Relaxed structures: ZrSe2 on WTeSe

In the stack, the two sheets are strained by up to about 3% to share a cell.

The stack (Se23Te9W9Zr7), relaxed in r2SCAN+rVV10:
48
Lattice="10.153 0 0 -5.0765 8.7928 0 0 0 24.0419" pbc="T T F"
Te 0 1.953 6.984
Te 3.385 1.954 6.984
Te 6.768 1.954 6.984
Te -1.693 4.884 6.984
Te 1.693 4.885 6.983
Te 5.077 4.885 6.985
Te -3.385 7.816 6.985
Te -0.001 7.817 6.984
Te 3.384 7.816 6.985
W 0 -0.001 8.859
W 3.383 0.001 8.858
W 6.767 0 8.858
W 1.694 2.931 8.855
W 5.077 2.931 8.858
W 8.461 2.928 8.856
W -0.001 5.862 8.853
W 3.386 5.864 8.857
W 6.768 5.861 8.858
Se 0.006 1.955 10.483
Se 3.386 1.957 10.488
Se 6.769 1.952 10.489
Se -1.691 4.879 10.477
Se 1.691 4.889 10.474
Se 5.076 4.885 10.489
Se -3.385 7.813 10.49
Se -0.006 7.815 10.482
Se 3.381 7.819 10.489
Se 2.485 0.587 13.923
Se 9.008 1.845 13.927
Se 5.385 3.101 13.923
Se 1.76 4.352 13.936
Se -1.867 5.618 13.933
Se 4.663 6.869 13.922
Se 1.041 8.127 13.928
Zr 0.31 0.17 15.474
Zr 6.836 1.425 15.476
Zr 3.212 2.683 15.475
Zr -0.415 3.938 15.477
Zr 6.113 5.194 15.474
Zr 2.486 6.451 15.475
Zr -1.141 7.707 15.476
Se 4.661 1.007 17.028
Se 1.034 2.262 17.028
Se 7.562 3.519 17.027
Se 3.938 4.776 17.027
Se 0.31 6.032 17.027
Se -3.316 7.289 17.028
Se 3.211 8.544 17.027
